Relaxed structures from a DFT study of these cases:
- an O vacancy near the interface of amorphous HfO2 on amorphous In3GaZn2O8
- an O vacancy with added Cl near the interface of amorphous HfO2 on amorphous In3GaZn2O8

They can include metastable forms and reference structures, such as a clean host or a free molecule. Learned potentials proposed many of the starting structures, and made any amorphous part.

A periodic cell (ClGa10Hf40In30O159Zn20, charge +1), relaxed in r2SCAN:
260
Lattice="11 0 0 0 11 0 0 0 26.6804" pbc="T T T"
O 4.339 5.724 0.328
In 1.72 9.248 0.274
O 5.067 10.992 0.517
Ga 0.833 4.073 0.745
O 3.466 8.246 0.729
O 10.505 5.384 0.908
In 9.622 1.823 0.951
Zn 5.053 1.867 1.06
O 0.403 7.771 1.13
O 6.979 5.292 1.428
Zn 6.902 7.389 1.43
O 7.426 9.632 1.477
O 8.852 7.328 1.594
In 9.619 9.381 1.799
O 0.563 2.609 1.913
O 0.705 10.192 1.922
In 1.854 0.943 2.02
O 1.928 5.027 2.005
In 4.845 9.49 1.96
In 3.646 6.484 2.106
Zn 7.218 0.405 2.244
In 8.866 5.25 2.317
O 3.548 2.156 2.381
Ga 0.723 6.442 2.409
O 9.233 0.396 2.482
O 6.382 2.25 2.518
Zn 5.908 4.103 2.46
O 9.112 3.186 2.745
O 5.372 7.592 2.761
O 3.127 10.401 2.957
Zn 3.003 3.77 3.304
O 2.112 7.311 3.308
O 4.571 4.998 3.475
O 5.796 10.687 3.524
O 10.506 5.872 3.668
In 1.554 9.224 3.739
Zn 4.287 0.881 3.771
Zn 7.738 2.39 3.947
O 10.275 9.072 3.894
In 10.951 3.405 3.958
O 0.683 1.282 4.23
O 7.878 5.61 4.211
In 9.959 0.113 4.524
In 5.758 6.561 4.644
In 9.235 7.356 4.657
O 1.835 3.834 4.833
O 8.017 0.669 4.939
O 7.271 8.062 4.893
In 6.642 9.925 5.303
O 3.524 1.415 5.405
O 7.032 3.058 5.65
O 9.755 3.625 5.638
O 3.855 6.878 5.733
Ga 8.055 4.626 5.814
O 1.858 9.171 5.802
In 1.547 1.394 6.176
In 2.601 5.232 6.192
O 6.275 5.442 6.316
O 4.73 9.718 6.319
O 10.715 0.101 6.523
O 9.868 8.009 6.522
Ga 3.389 8.438 6.565
Ga 4.241 0.446 6.8
Zn 5.459 3.547 6.801
In 7.619 1.417 6.95
Zn 0.305 9.22 6.958
O 7.465 10.341 7.174
O 5.551 1.556 7.409
O 8.771 5.38 7.382
O 0.949 5.558 7.355
O 3.788 4.157 7.464
In 10.496 4.012 7.66
O 2.701 0.415 7.779
O 0.823 2.348 7.921
Ga 9.083 7.129 7.884
O 9.027 2.32 8.125
Zn 6.42 6.023 8.099
O 2.939 8.114 8.383
In 10.326 0.591 8.562
O 7.483 7.598 8.708
O 6.348 4.049 8.784
Zn 1.331 6.669 8.88
O 0.557 9.743 8.869
In 7.026 9.769 9.088
O 10.361 7.054 9.212
Zn 5.355 1.293 9.411
Zn 2.03 2.093 9.415
In 2.649 10.032 9.379
In 4.336 4.429 9.504
O 4.84 10.363 9.603
O 7.21 0.986 9.679
O 5.265 6.405 9.69
O 9.102 10.007 9.703
In 7.98 3.329 9.799
O 10.004 4.277 9.779
O 3.957 2.45 9.912
O 2.628 5.587 10.046
Ga 10.543 8.789 10.253
In 3.618 7.403 10.446
O 10.452 1.183 10.518
O 2.301 0.529 10.742
Ga 9.794 5.944 10.713
O 1.29 7.762 10.717
In 6.93 7.12 10.896
O 7.996 5.36 11.149
O 6.591 9.135 11.114
O 1.528 2.983 11.174
In 8.536 0.51 11.252
O 9.171 7.694 11.294
O 3.452 9.098 11.604
Ga 5.066 10.104 11.583
O 8.437 2.599 11.684
In 10.478 3.029 11.66
Zn 0.753 0.385 11.852
In 1.896 4.87 11.914
In 3.519 1.965 11.959
O 3.894 4.116 12.087
O 10.925 9.631 12.05
O 10.8 5.265 12.177
O 5.367 0.866 12.258
O 5.372 6.815 12.456
In 1.514 8.305 12.736
Zn 8.104 5.328 13.086
In 9.228 8.725 13.097
O 8.111 10.569 13.065
O 10.799 1.488 13.172
Ga 4.444 5.429 13.203
O 2.633 6.44 13.306
Cl 6.452 3.78 13.361
O 2.6 0.986 13.583
O 5.244 9.811 13.668
O 1.227 3.923 13.922
O 7.801 7.325 13.885
O 10.825 7.505 13.872
Zn 5.931 7.985 13.928
Hf 6.351 0.424 14.211
Zn 3.402 10.367 14.342
O 9.264 4.647 14.424
Hf 0.084 5.596 14.424
Zn 9.773 0.717 14.689
Hf 1.176 2.054 14.684
O 2.296 8.742 14.683
O 4.38 5.325 15.043
O 5.179 1.943 15.138
O 8.056 0.505 15.383
O 0.468 10.942 15.394
Hf 3.166 7.053 15.475
O 10.43 2.447 15.674
Zn 8.344 6.753 15.65
O 4.983 7.97 15.651
Hf 5.743 3.907 15.838
O 1.551 5.884 15.917
O 2.457 2.383 16.236
O 5.843 10.768 16.16
O 10.053 5.989 16.282
O 3.111 10.708 16.286
O 7.459 2.848 16.399
Hf 9.248 3.886 16.426
O 6.945 5.458 16.354
Hf 1.339 9.765 16.692
Hf 4.313 1.187 16.87
O 7.67 8.003 16.993
Hf 5.821 8.965 17.208
Hf 7.782 0.958 17.322
O 2.547 7.868 17.326
O 4.64 3.456 17.378
O 10.818 8.313 17.389
O 0.127 4.124 17.608
Hf 0.647 6.429 17.706
O 9.476 10.713 17.659
Hf 2.003 3.331 17.921
O 8.628 4.682 18.205
O 5.937 1.294 18.312
O 9.226 2.104 18.257
Hf 7.069 6.028 18.348
Hf 9.049 8.839 18.344
O 5.32 7.407 18.423
O 4.495 9.933 18.521
O 7.223 10.041 18.523
O 1.283 10.7 18.477
O 3.357 1.896 18.681
O 2.184 5.187 18.744
O 0.886 2.153 19.137
Hf 10.473 0.588 19.244
O 5.989 4.822 19.349
Hf 10.04 3.697 19.444
Hf 3.611 8.17 19.389
Hf 5.236 3.005 19.472
O 10.671 5.888 19.516
O 8.335 7.21 19.475
O 1.486 7.727 19.744
O 10.011 9.505 20
Hf 5.906 10.721 20.048
Hf 2.495 0.689 20.104
O 6.827 2.438 20.514
O 4.516 1.054 20.733
O 9.814 1.96 20.717
O 8.693 4.522 20.724
Hf 1.525 5.789 20.664
O 3.629 6.596 20.666
O 2.715 9.72 20.736
O 5.083 9.057 20.911
O 0.631 0.196 21.013
O 0.474 4.008 21.05
O 4.279 3.702 21.145
Hf 9.285 6.362 21.147
Hf 0.701 9.085 21.203
O 7.338 10.67 21.393
O 2.293 1.938 21.725
O 0.096 6.991 21.888
Hf 7.497 3.485 22.006
Hf 0.308 2.154 22.097
O 8.022 7.623 22.094
Hf 4.399 5.504 22.227
O 6.411 5.201 22.39
O 2.261 5.646 22.548
Hf 3.905 9.138 22.601
Hf 4.147 2.156 22.663
Hf 8.204 9.535 22.678
O 1.962 8.57 22.825
O 10.218 9.406 22.801
O 4.187 0.037 23.119
O 8.859 5.368 23.083
O 6.189 2.362 23.258
O 8.901 2.611 23.286
O 4.806 7.371 23.277
O 4.031 4.057 23.625
O 0.599 0.674 23.734
O 0.442 3.254 23.823
Hf 7.259 6.587 23.809
Hf 1.349 6.874 23.84
O 7.271 8.647 24.274
O 8.612 10.922 24.267
Hf 9.728 4.203 24.55
O 3.215 1.841 24.568
Hf 7.516 1.706 24.692
Hf 10.506 10.247 24.701
O 6.129 0.186 24.926
O 10.929 5.909 24.908
O 3.746 9.194 24.859
O 5.755 5.789 24.999
O 2.8 6.301 25.058
O 0.585 8.501 25.246
Hf 4.121 0.115 25.267
Hf 1.175 1.886 25.281
O 8.05 3.506 25.503
O 8.401 6.261 25.5
Hf 3.86 4.299 25.597
Hf 4.484 7.374 25.596
Hf 7.276 9.883 26.083
O 10.842 0.557 26.215
O 10.599 3.114 26.198
O 9.287 9.142 26.222
O 5.305 3.128 26.329
O 2.168 3.506 26.289
Zn 6.758 4.683 26.303
Hf 10.028 7.11 26.357
O 2.382 0.303 26.513
O 6.035 8.283 26.566
O 7.914 0.956 26.659

A periodic cell (ClGa10Hf40In30O159Zn20, charge +1), relaxed in r2SCAN:
260
Lattice="11 0 0 0 11 0 0 0 26.6804" pbc="T T T"
O 4.329 5.72 0.34
In 1.721 9.244 0.273
O 5.065 10.99 0.526
Ga 0.834 4.073 0.748
O 3.462 8.241 0.744
O 10.509 5.385 0.914
In 9.619 1.822 0.952
Zn 5.057 1.865 1.063
O 0.399 7.773 1.137
O 6.975 5.286 1.437
Zn 6.903 7.385 1.434
O 7.428 9.626 1.484
O 8.851 7.322 1.605
In 9.622 9.376 1.801
O 0.563 2.608 1.913
O 0.71 10.191 1.925
In 1.86 0.943 2.019
O 1.926 5.017 2.024
In 4.853 9.484 1.967
In 3.649 6.479 2.122
Zn 7.221 0.404 2.242
In 8.864 5.246 2.319
O 3.551 2.158 2.384
Ga 0.724 6.441 2.41
O 9.236 0.392 2.483
O 6.375 2.244 2.537
Zn 5.906 4.098 2.471
O 9.111 3.183 2.743
O 5.377 7.586 2.772
O 3.138 10.403 2.961
Zn 3.008 3.763 3.318
O 2.111 7.305 3.317
O 4.574 4.994 3.493
O 5.812 10.679 3.532
O 10.509 5.864 3.67
In 1.564 9.224 3.731
Zn 4.311 0.883 3.762
In 10.965 3.413 3.942
O 10.285 9.069 3.896
Zn 7.743 2.394 3.955
O 0.701 1.282 4.21
O 7.88 5.61 4.218
In 9.976 0.116 4.512
In 5.779 6.559 4.653
In 9.248 7.354 4.657
O 8.034 0.669 4.948
O 1.848 3.811 4.862
O 7.29 8.066 4.899
In 6.666 9.927 5.314
O 3.56 1.422 5.404
O 9.768 3.634 5.616
O 7.042 3.068 5.66
O 3.876 6.88 5.726
Ga 8.062 4.633 5.825
O 1.879 9.181 5.795
In 1.579 1.414 6.141
In 2.642 5.226 6.2
O 6.295 5.467 6.348
O 4.75 9.73 6.317
O 10.752 0.095 6.499
O 9.875 8 6.528
Ga 3.413 8.448 6.541
Ga 4.274 0.46 6.803
Zn 5.484 3.564 6.844
In 7.639 1.417 6.948
Zn 0.323 9.204 6.943
O 7.476 10.345 7.202
O 0.97 5.591 7.324
O 5.582 1.56 7.424
O 8.801 5.364 7.392
O 3.807 4.172 7.51
In 10.551 4.02 7.608
O 2.734 0.448 7.786
O 0.866 2.354 7.894
Ga 9.084 7.12 7.888
O 9.086 2.319 8.076
Zn 6.425 6.036 8.149
O 2.978 8.135 8.361
In 10.364 0.579 8.525
O 7.502 7.588 8.737
O 6.363 4.06 8.773
Zn 1.31 6.636 8.894
O 0.575 9.737 8.852
In 7.053 9.723 9.11
O 10.353 7.06 9.228
Zn 2.154 2.075 9.325
Zn 5.425 1.276 9.43
In 2.675 10.039 9.36
In 4.373 4.432 9.569
O 4.901 10.353 9.597
O 7.294 1.1 9.697
In 8.049 3.353 9.704
O 10.093 4.281 9.73
O 9.118 10.008 9.706
O 5.317 6.399 9.796
O 4.033 2.438 9.908
O 2.638 5.598 10.033
Ga 10.553 8.788 10.25
In 3.624 7.423 10.361
O 10.494 1.157 10.48
O 2.335 0.529 10.719
Ga 9.807 5.942 10.724
O 1.298 7.772 10.691
In 6.995 7.102 11.04
O 1.681 3.018 11.107
O 8.026 5.29 11.07
In 8.584 0.543 11.241
O 6.633 9.145 11.152
O 9.177 7.675 11.35
In 10.658 3.004 11.495
O 3.488 9.073 11.581
Ga 5.091 10.098 11.6
O 8.573 2.71 11.664
Zn 0.82 0.367 11.866
In 3.552 1.98 11.947
In 1.954 4.899 11.94
O 10.956 9.635 12.042
O 3.979 4.177 12.05
O 5.376 0.87 12.227
O 10.824 5.217 12.15
O 5.595 6.788 12.631
In 1.554 8.291 12.712
Zn 8.307 4.344 12.766
O 10.83 1.52 13.106
In 9.289 8.797 13.129
O 8.194 10.735 13.076
Ga 4.493 5.482 13.213
O 2.74 6.477 13.257
Cl 6.356 3.472 13.419
O 2.576 1.003 13.551
O 5.204 9.876 13.685
O 10.883 7.462 13.82
O 1.245 3.942 13.901
Zn 5.96 8.098 14.021
Hf 6.326 0.48 14.244
O 7.84 7.88 14.193
Zn 3.367 10.395 14.349
O 9.143 4.713 14.408
Hf 0.022 5.576 14.405
Zn 9.718 0.728 14.581
Hf 1.144 2.068 14.677
O 2.28 8.746 14.668
O 4.37 5.306 15.044
O 5.092 1.904 15.218
O 8.031 0.546 15.397
O 0.417 10.956 15.367
Hf 3.143 7.062 15.476
O 10.369 2.495 15.585
Zn 8.291 6.71 15.58
O 4.938 7.98 15.693
Hf 5.681 3.893 15.888
O 1.516 5.891 15.876
O 5.846 10.753 16.192
O 2.398 2.344 16.253
O 10.015 5.958 16.262
O 3.065 10.678 16.29
O 7.404 2.846 16.439
Hf 9.193 3.888 16.431
O 6.92 5.434 16.357
Hf 1.276 9.769 16.682
Hf 4.275 1.118 16.931
O 7.627 7.918 17.095
Hf 5.82 8.947 17.235
Hf 7.759 0.944 17.335
O 2.493 7.861 17.319
O 4.552 3.465 17.413
O 10.781 8.294 17.383
O 0.115 4.109 17.595
Hf 0.621 6.407 17.68
O 9.455 10.696 17.667
Hf 2.002 3.322 17.927
O 9.224 2.104 18.235
O 8.618 4.686 18.217
O 5.918 1.294 18.342
Hf 7.069 6.038 18.35
O 5.275 7.409 18.449
Hf 9.024 8.82 18.359
O 4.471 9.957 18.52
O 7.211 10.04 18.548
O 1.252 10.697 18.473
O 3.333 1.875 18.705
O 2.159 5.196 18.735
O 0.871 2.154 19.149
Hf 10.455 0.581 19.243
O 5.968 4.82 19.335
Hf 10.036 3.693 19.441
Hf 3.581 8.18 19.393
Hf 5.215 3.012 19.486
O 10.659 5.882 19.515
O 8.323 7.198 19.517
O 1.467 7.735 19.76
O 9.992 9.5 20.012
Hf 2.471 0.69 20.13
Hf 5.89 10.731 20.066
O 6.804 2.442 20.533
O 9.791 1.958 20.711
O 8.687 4.509 20.732
Hf 1.51 5.793 20.658
O 3.607 6.604 20.671
O 4.494 1.055 20.757
O 2.692 9.725 20.75
O 5.059 9.064 20.913
O 0.604 0.197 21.022
O 0.457 4.007 21.056
O 4.251 3.705 21.15
Hf 9.276 6.349 21.159
Hf 0.679 9.082 21.213
O 7.315 10.67 21.418
O 2.272 1.937 21.748
O 0.084 6.987 21.897
Hf 7.489 3.486 22.018
Hf 0.281 2.155 22.101
O 8.018 7.614 22.117
Hf 4.382 5.508 22.227
O 6.395 5.2 22.394
O 2.247 5.641 22.548
Hf 3.89 9.136 22.609
Hf 4.134 2.158 22.672
Hf 8.19 9.529 22.692
O 1.948 8.568 22.836
O 10.205 9.402 22.814
O 4.173 0.034 23.133
O 8.838 5.352 23.095
O 6.179 2.363 23.273
O 8.898 2.601 23.293
O 4.791 7.371 23.285
O 4.023 4.061 23.63
O 0.587 0.673 23.741
O 0.433 3.253 23.829
Hf 7.248 6.581 23.819
Hf 1.341 6.867 23.841
O 7.256 8.642 24.288
O 8.602 10.915 24.283
O 3.21 1.843 24.579
Hf 9.722 4.197 24.557
Hf 7.507 1.702 24.699
Hf 10.499 10.244 24.709
O 6.121 0.182 24.935
O 10.918 5.906 24.911
O 3.732 9.192 24.875
O 5.744 5.787 25.011
O 2.792 6.298 25.065
Hf 4.115 0.114 25.275
Hf 1.169 1.886 25.283
O 0.577 8.496 25.255
O 8.045 3.5 25.512
O 8.393 6.261 25.511
Hf 3.857 4.298 25.601
Hf 4.473 7.371 25.607
Hf 7.27 9.879 26.09
O 10.837 0.556 26.223
O 10.595 3.114 26.205
O 9.282 9.137 26.23
O 5.303 3.128 26.336
O 2.164 3.506 26.292
Zn 6.753 4.679 26.31
Hf 10.025 7.107 26.36
O 2.377 0.303 26.52
O 6.024 8.282 26.581
O 7.904 0.955 26.673

A periodic cell (ClGa10Hf40In30O159Zn20, charge +1), relaxed in r2SCAN:
260
Lattice="11 0 0 0 11 0 0 0 26.6804" pbc="T T T"
O 4.327 5.723 0.331
In 1.723 9.25 0.271
O 5.071 10.986 0.518
Ga 0.834 4.077 0.741
O 3.465 8.245 0.738
In 9.618 1.823 0.946
O 10.509 5.389 0.904
Zn 5.067 1.863 1.057
O 0.396 7.779 1.131
O 6.975 5.285 1.431
Zn 6.903 7.382 1.426
O 7.428 9.629 1.478
O 8.851 7.325 1.593
In 9.626 9.374 1.798
O 0.566 2.61 1.901
O 0.717 10.194 1.923
In 1.864 0.947 2.027
O 1.927 5.021 2.014
In 4.862 9.487 1.968
In 3.654 6.479 2.118
Zn 7.227 0.397 2.258
In 8.866 5.251 2.311
O 3.559 2.159 2.38
Ga 0.726 6.445 2.402
O 9.241 0.391 2.477
O 6.383 2.24 2.531
Zn 5.914 4.095 2.475
O 9.114 3.186 2.725
O 5.382 7.587 2.766
O 3.148 10.406 2.956
Zn 3.014 3.767 3.311
O 2.113 7.308 3.307
O 4.577 4.996 3.484
O 5.824 10.676 3.541
O 10.513 5.863 3.662
In 1.574 9.226 3.729
Zn 4.326 0.886 3.758
Zn 7.759 2.394 3.946
In 10.967 3.415 3.93
O 10.292 9.066 3.891
O 0.715 1.282 4.194
O 7.884 5.619 4.206
In 9.988 0.116 4.503
In 5.784 6.57 4.653
In 9.256 7.353 4.664
O 1.847 3.814 4.849
O 7.3 8.078 4.896
O 8.052 0.677 4.952
In 6.694 9.94 5.332
O 3.572 1.414 5.401
O 7.03 3.071 5.633
O 9.753 3.61 5.596
O 3.873 6.878 5.711
Ga 8.051 4.636 5.811
O 1.904 9.185 5.788
In 1.595 1.416 6.129
In 2.628 5.235 6.192
O 6.295 5.468 6.336
O 4.774 9.728 6.317
O 10.782 0.08 6.475
O 9.896 7.989 6.531
Ga 3.436 8.446 6.537
Ga 4.288 0.453 6.802
Zn 5.472 3.565 6.823
In 7.647 1.458 6.949
Zn 0.35 9.182 6.938
O 7.497 10.384 7.225
O 0.961 5.575 7.33
O 5.591 1.557 7.419
O 8.809 5.361 7.367
O 3.778 4.144 7.482
In 10.536 3.993 7.593
O 2.752 0.448 7.792
O 0.882 2.344 7.882
Ga 9.098 7.107 7.892
O 9.091 2.327 8.097
Zn 6.482 5.987 8.163
O 3.018 8.151 8.352
In 10.361 0.567 8.48
O 6.346 4.022 8.718
O 7.495 7.599 8.677
O 0.575 9.724 8.842
Zn 1.268 6.539 8.951
In 7.049 9.673 9.099
Zn 2.207 2.053 9.29
O 10.341 7.039 9.254
Zn 5.463 1.284 9.421
In 2.682 10.024 9.355
In 4.376 4.427 9.523
O 4.949 10.365 9.594
O 10.15 4.258 9.712
O 9.108 9.997 9.696
O 7.321 1.231 9.776
In 8.014 3.383 9.792
O 5.31 6.383 9.777
O 4.063 2.439 9.912
O 2.649 5.567 10.062
Ga 10.556 8.762 10.231
In 3.624 7.411 10.331
O 10.549 1.126 10.427
O 2.383 0.518 10.718
O 1.328 7.767 10.667
O 7.996 5.29 10.787
Ga 9.757 5.888 10.764
In 6.992 7.051 11.037
O 1.753 3.011 11.109
In 8.64 0.52 11.219
O 6.649 9.12 11.16
In 10.73 3.007 11.346
O 9.159 7.643 11.364
O 3.505 9.067 11.554
Ga 5.109 10.089 11.585
Zn 0.841 0.344 11.815
O 8.694 2.649 11.766
In 3.583 1.984 11.951
In 1.984 4.882 11.99
O 10.963 9.616 12.009
O 4.009 4.151 12.127
O 5.396 0.87 12.233
O 10.865 5.217 12.154
O 5.598 6.819 12.634
In 1.568 8.284 12.689
O 10.845 1.487 13.051
In 9.288 8.764 13.105
O 8.275 10.74 13.083
Ga 4.547 5.486 13.223
O 2.758 6.484 13.283
Cl 6.565 3.562 13.434
O 2.56 1.04 13.563
Zn 8.921 3.155 13.598
O 5.181 9.89 13.681
O 10.895 7.488 13.827
O 1.212 3.942 13.946
Zn 5.961 8.124 14.017
Hf 6.287 0.505 14.237
O 7.835 7.997 14.271
Zn 3.35 10.414 14.342
Hf 0.02 5.608 14.421
Zn 9.697 0.53 14.526
O 9.148 4.823 14.49
Hf 1.089 2.044 14.643
O 2.271 8.769 14.652
O 4.401 5.332 15.055
O 5.077 1.93 15.181
O 10.081 2.532 15.28
O 0.392 0.005 15.391
O 7.99 0.572 15.38
Hf 3.141 7.077 15.451
Zn 8.291 6.723 15.551
O 4.928 7.998 15.689
Hf 5.697 3.899 15.857
O 1.519 5.917 15.892
O 2.321 2.329 16.239
O 5.81 10.777 16.188
O 10.021 6.034 16.332
O 3.053 10.703 16.285
O 6.98 5.416 16.367
O 7.391 2.861 16.469
Hf 9.155 3.979 16.497
Hf 1.283 9.784 16.693
Hf 4.268 1.148 16.915
O 7.603 7.923 17.108
Hf 5.806 8.968 17.227
Hf 7.752 0.967 17.323
O 2.478 7.9 17.306
O 4.537 3.445 17.369
O 10.786 8.348 17.394
O 0.077 4.036 17.524
Hf 0.631 6.47 17.686
O 9.441 10.711 17.656
Hf 1.98 3.322 17.909
O 9.238 2.115 18.213
O 5.907 1.303 18.336
O 8.595 4.699 18.281
Hf 7.048 6.072 18.349
O 5.263 7.423 18.442
Hf 9.006 8.835 18.352
O 4.46 9.965 18.519
O 7.2 10.056 18.54
O 1.249 10.71 18.473
O 3.32 1.886 18.694
O 2.133 5.191 18.718
Hf 10.445 0.585 19.24
O 0.864 2.163 19.156
O 5.931 4.838 19.3
Hf 3.574 8.193 19.392
Hf 5.202 3.025 19.469
Hf 10.042 3.687 19.452
O 10.662 5.864 19.495
O 8.323 7.208 19.518
O 1.453 7.735 19.736
O 9.98 9.514 20.004
Hf 2.464 0.7 20.127
Hf 5.879 10.739 20.058
O 6.794 2.467 20.517
Hf 1.505 5.789 20.65
O 4.485 1.064 20.749
O 9.783 1.956 20.704
O 3.594 6.605 20.659
O 2.68 9.729 20.741
O 8.708 4.5 20.757
O 5.048 9.068 20.906
O 0.597 0.2 21.018
O 4.243 3.712 21.141
O 0.459 4.004 21.059
Hf 9.271 6.351 21.157
Hf 0.67 9.086 21.206
O 7.305 10.676 21.41
O 2.264 1.939 21.748
O 0.079 6.99 21.878
Hf 7.477 3.491 22.016
Hf 0.273 2.151 22.104
O 8.016 7.62 22.111
Hf 4.376 5.514 22.22
O 6.39 5.21 22.38
O 2.24 5.645 22.541
Hf 3.882 9.141 22.606
Hf 4.128 2.163 22.666
Hf 8.186 9.536 22.683
O 1.941 8.57 22.826
O 10.203 9.404 22.806
O 4.168 0.038 23.125
O 8.832 5.365 23.1
O 6.174 2.365 23.265
O 8.899 2.605 23.282
O 4.785 7.376 23.276
O 4.02 4.066 23.621
O 0.585 0.675 23.737
O 0.434 3.254 23.825
Hf 7.243 6.59 23.817
Hf 1.339 6.871 23.839
O 7.253 8.652 24.278
O 8.603 10.922 24.271
Hf 9.722 4.198 24.549
O 3.211 1.848 24.573
Hf 7.507 1.704 24.693
Hf 10.496 10.245 24.705
O 6.121 0.186 24.926
O 10.913 5.91 24.9
O 3.729 9.196 24.867
O 5.739 5.788 25.002
O 2.788 6.303 25.058
O 0.577 8.5 25.249
Hf 4.115 0.118 25.27
Hf 1.17 1.887 25.282
O 8.041 3.507 25.499
O 8.384 6.275 25.511
Hf 3.86 4.299 25.595
Hf 4.47 7.375 25.605
Hf 7.267 9.885 26.088
O 10.838 0.555 26.218
O 10.593 3.115 26.197
O 9.28 9.143 26.222
O 5.303 3.126 26.327
O 2.163 3.512 26.282
Zn 6.752 4.683 26.304
Hf 10.022 7.112 26.354
O 2.379 0.308 26.514
O 6.028 8.28 26.57
O 7.907 0.959 26.659
